Relaxed surfaces of Ge3As4 (I-42m)

Miller indices refer to the conventional cell with roughly a = 5.5 Å, c = 10.9 Å. A slab's termination, or an adsorbate's site, needn't be the most stable one. Unless it was free, the lattice is the bulk crystal's, which may come from another functional.

A (001) slab (24 As and 18 Ge atoms), relaxed in r2SCAN:
42
Lattice="5.4722 0 0 0 10.9444 0 0 0 30.3488" pbc="T T F"
Ge 0.665 0.692 7.316
As 3.956 1.501 8.131
As 1.454 9.452 8.14
As 0.867 4.624 8.184
As 4.522 6.385 8.2
Ge 2.741 0.007 9.654
Ge 5.395 2.847 9.663
Ge 2.699 5.49 9.694
Ge 0.026 8.154 9.675
As 1.154 1.245 11.129
As 1.289 6.76 11.249
As 4.273 9.717 11.168
As 4.097 4.204 11.253
Ge 2.632 2.686 12.475
Ge 2.763 8.264 12.453
As 4.235 6.691 13.637
As 4.207 1.203 13.667
As 1.127 4.242 13.656
As 1.215 9.759 13.65
Ge 2.679 5.48 15.148
Ge 5.453 8.213 15.144
Ge 5.415 2.728 15.201
Ge 2.717 10.939 15.205
As 1.499 1.518 16.712
As 3.863 3.966 16.693
As 1.471 7.005 16.682
As 3.951 9.393 16.699
Ge 5.368 5.522 17.874
Ge 0.027 10.888 17.896
As 4.025 1.448 19.099
As 1.361 4.004 19.096
As 3.89 6.963 19.22
As 1.537 9.435 19.181
Ge 2.762 0.054 20.674
Ge 5.435 2.718 20.654
Ge 2.659 5.361 20.686
Ge 0.005 8.201 20.695
As 1.786 1.823 22.149
As 3.603 3.584 22.165
As 1.22 6.707 22.218
As 4.19 9.7 22.209
Ge 3.401 7.517 23.033

A (001) slab (12 As and 9 Ge atoms), relaxed in r2SCAN with the first 10 atoms held:
21
Lattice="5.4722 0 0 0 5.4722 0 0 0 29.1295" pbc="T T F"
As 4.253 1.219 11.214
As 1.219 4.253 11.214
Ge 2.736 2.736 12.433
As 1.219 1.219 13.652
As 4.253 4.253 13.652
Ge 2.736 0 15.174
Ge 0 2.736 15.174
As 3.955 1.517 16.697
As 1.517 3.955 16.697
Ge 0 0 17.916
Ge 0 0 6.847
As 1.48 1.48 8.163
As 3.992 3.992 8.163
Ge 2.736 0 9.69
Ge 0 2.736 9.69
As 1.601 1.601 19.061
As 3.871 3.871 19.061
Ge 2.736 0 20.59
Ge 0 2.736 20.59
As 4.59 0.882 22.089
As 0.882 4.59 22.089

A (100) slab (16 As and 12 Ge atoms), relaxed in r2SCAN:
28
Lattice="5.4722 0 0 0 10.9659 0 0 0 25.1424" pbc="T T F"
As 0.887 0.89 7.123
As 4.585 10.076 7.123
Ge 5.279 2.647 8.503
Ge 0.194 8.318 8.503
Ge 2.736 0 8.601
As 1.472 4.169 9.583
As 4 6.797 9.583
As 4.132 1.278 10.133
As 1.34 9.688 10.133
Ge 0 5.483 11.083
Ge 2.621 2.794 11.262
Ge 2.852 8.172 11.262
As 1.2 1.17 12.452
As 4.272 9.796 12.452
As 3.936 4.313 12.691
As 1.536 6.653 12.691
Ge 5.357 2.689 13.881
Ge 0.115 8.277 13.881
Ge 2.736 0 14.059
As 1.396 4.205 15.009
As 4.076 6.761 15.009
As 4.208 1.314 15.559
As 1.264 9.652 15.559
Ge 0 5.483 16.541
Ge 2.543 2.835 16.64
Ge 2.93 8.13 16.64
As 3.623 4.593 18.019
As 1.849 6.373 18.019

A (101) slab (24 As and 18 Ge atoms), relaxed in r2SCAN with the first 16 atoms held:
42
Lattice="6.7108 0 0 -2.2486 9.9934 0 0 0 28.5892" pbc="T T F"
As 3.484 2.776 11.846
As -0.996 7.773 11.846
Ge 1.124 2.494 12.524
Ge 3.355 7.491 12.524
As 0.002 4.657 12.935
As 2.233 9.654 12.935
Ge 4.48 3.993 13.748
Ge 0 8.989 13.748
As 1.252 1.102 14.561
As 3.484 6.099 14.561
Ge 5.604 0.494 14.972
Ge 1.124 5.491 14.972
As 4.239 2.439 15.65
As -0.241 7.435 15.65
As 1.252 3.772 16.743
As 3.484 8.769 16.743
As 1.447 6.01 7.16
Ge 3.955 1.779 7.51
Ge -0.995 6.172 7.749
As 4.717 8.461 7.973
As 1.92 3.697 8.238
Ge 2.427 7.792 8.749
Ge -0.493 2.77 8.854
As 3.632 0.003 9.401
As 5.536 4.92 9.832
Ge -0.977 9.457 9.999
Ge 3.15 4.554 10.215
As -0.164 1.299 10.809
As 1.923 6.558 10.814
Ge 5.615 3.481 17.376
Ge 1.124 8.56 17.403
As 4.618 5.606 17.899
As 2.114 0.59 18.108
Ge 2.334 4.959 18.61
Ge 4.344 9.74 18.825
As 5.46 2.001 19.351
As 1.465 7.124 19.397
Ge -1.054 6.047 20.108
Ge 3.157 1.277 20.334
As 3.596 7.981 20.495
As 2.175 3.651 20.666
As -0.242 3.529 21.022

A (101) slab (24 As and 18 Ge atoms), relaxed in r2SCAN with the first 16 atoms held:
42
Lattice="6.7108 0 0 -2.2486 9.9934 0 0 0 28.5892" pbc="T T F"
As 3.484 2.776 11.846
As -0.996 7.773 11.846
Ge 1.124 2.494 12.524
Ge 3.355 7.491 12.524
As 0.002 4.657 12.935
As 2.233 9.654 12.935
Ge 4.48 3.993 13.748
Ge 0 8.989 13.748
As 1.252 1.102 14.561
As 3.484 6.099 14.561
Ge 5.604 0.494 14.972
Ge 1.124 5.491 14.972
As 4.239 2.439 15.65
As -0.241 7.435 15.65
As 1.252 3.772 16.743
As 3.484 8.769 16.743
As 1.442 6.01 7.162
Ge 3.949 1.779 7.512
Ge -1.006 6.167 7.734
As 4.707 8.462 7.973
As 1.914 3.695 8.237
Ge 2.421 7.792 8.75
Ge -0.499 2.77 8.852
As 3.627 0.003 9.402
As 5.53 4.923 9.825
Ge -0.984 9.456 9.997
Ge 3.147 4.555 10.211
As -0.168 1.3 10.809
As 1.921 6.559 10.816
Ge 5.618 3.461 17.37
Ge 1.132 8.546 17.422
As 4.575 5.581 17.808
As 2.145 0.608 18.075
Ge 2.32 4.961 18.613
Ge 4.394 9.749 18.812
As 5.453 2.009 19.369
As 1.501 7.13 19.43
Ge -1.047 6.095 19.958
Ge 3.137 1.278 20.335
As 3.753 7.936 20.486
As 2.157 3.664 20.673
As -0.274 3.598 21.012

A (213) slab (48 As and 36 Ge atoms), relaxed in r2SCAN with the first 32 atoms held:
84
Lattice="12.2362 0 0 -2.4472 13.1966 0 0 0 26.1013" pbc="T T F"
As -0.812 5.401 11.017
As -2.035 11.999 11.017
As 1.902 2.62 11.246
As 0.678 9.218 11.246
Ge 0 1.126 11.751
Ge -1.224 7.724 11.751
As 3.259 6.156 12.145
As 2.035 12.754 12.145
Ge 1.224 4.765 12.259
Ge 0 11.363 12.259
As 5.44 3.523 12.595
As 4.216 10.121 12.595
Ge 3.671 1.806 12.768
Ge 2.447 8.405 12.768
As 7.754 0.164 13.051
As 6.53 6.762 13.051
As 9.244 3.981 13.28
As 8.02 10.579 13.28
Ge 7.342 2.487 13.784
Ge 6.118 9.085 13.784
As 11.824 0.919 14.178
As 10.601 7.517 14.178
Ge 8.565 6.127 14.293
Ge 7.342 12.725 14.293
As 0.545 4.884 14.629
As -0.678 11.483 14.629
Ge 11.013 3.168 14.801
Ge 9.789 9.766 14.801
As 2.859 1.526 15.084
As 1.635 8.124 15.084
As 4.349 5.343 15.313
As 3.126 11.941 15.313
As 9.264 12.96 7.2
As 10.315 6.95 7.344
As 8.61 2.491 7.37
As 0.4 3.68 7.632
Ge 8.256 5.13 7.597
Ge 7.874 11.042 7.911
As 1.966 7.131 8.118
Ge 10.872 1.932 8.266
Ge 9.711 9.205 8.487
As 4.286 4.247 8.645
Ge -1.375 11.67 8.635
Ge -0.131 5.901 8.714
As 3.136 10.832 8.692
As 2.363 2.647 8.821
As 1.175 9.362 8.819
As 6.996 1.396 9.172
As 5.59 7.848 9.192
Ge 2.127 13.03 9.56
Ge 3.654 6.382 9.733
As 8.058 4.883 10.062
Ge 6.081 3.454 10.209
Ge 4.852 9.963 10.222
As 6.896 11.369 10.177
As 10.381 2.184 10.637
Ge 8.646 0.474 10.772
Ge 7.324 7.081 10.771
As 9.05 8.842 10.833
Ge 2.489 3.864 15.711
Ge 1.274 10.442 15.755
As 6.955 2.211 16.172
As 5.705 8.977 16.188
Ge 4.925 0.871 16.251
Ge 3.673 7.638 16.331
As 6.729 12.829 16.675
As 7.812 6.1 16.774
Ge 5.891 4.296 16.913
As 10.5 2.817 17.204
As 9.126 9.536 17.175
Ge 4.785 11.136 17.164
Ge 8.884 11.924 17.414
As 0.975 0.151 17.638
Ge 9.927 5.138 17.603
As -0.634 6.762 17.672
As 2.108 3.957 18.1
As 0.889 10.039 18.124
As 2.702 8.237 18.587
As 4.67 0.943 18.656
Ge 0.212 2.326 18.799
Ge -1.28 8.914 18.79
As 4.362 3.378 18.96
Ge 1.251 6.176 19.226
Ge 0.28 12.501 19.312
